Relaxed surfaces of Pt5Si3 (C2/m)

Miller indices refer to the conventional cell with roughly a = 12.4 Å, b = 5.7 Å, c = 7.8 Å, beta = 108.4°. A slab's termination, or an adsorbate's site, needn't be the most stable one. Unless it was free, the lattice is the bulk crystal's, which may come from another functional.

A (20-1) slab (20 Pt and 12 Si atoms), relaxed in r2SCAN with the first 13 atoms held:
32
Lattice="5.5433 0 0 2.7716 8.3828 0 0 0 25.7328" pbc="T T F"
Pt 1.383 0.009 11.426
Pt 4.16 0.009 11.426
Pt 1.389 2.809 11.364
Pt 4.155 2.809 11.364
Pt 4.144 5.601 11.395
Pt 6.943 5.601 11.395
Si 5.543 1.402 12.832
Si 5.543 7.021 12.828
Si 2.772 4.17 12.901
Pt 1.386 2.7 14.311
Pt 4.158 2.7 14.311
Pt 4.157 5.683 14.27
Pt 6.929 5.683 14.27
Si 5.543 6.994 7.421
Pt 1.363 0.124 8.525
Pt 4.18 0.124 8.525
Pt 4.138 5.495 8.53
Pt 6.949 5.495 8.53
Si 2.772 7.004 9.843
Si 2.772 1.411 9.931
Si 5.543 4.197 9.933
Si 5.543 4.223 15.725
Si 2.772 1.436 15.812
Si 2.772 6.971 15.778
Pt 1.351 0.053 17.092
Pt 4.192 0.053 17.092
Pt 1.341 2.792 17.197
Pt 4.203 2.792 17.197
Pt 4.163 5.602 17.247
Pt 6.924 5.602 17.247
Si 2.772 4.102 18.493
Si 5.543 7.151 18.471
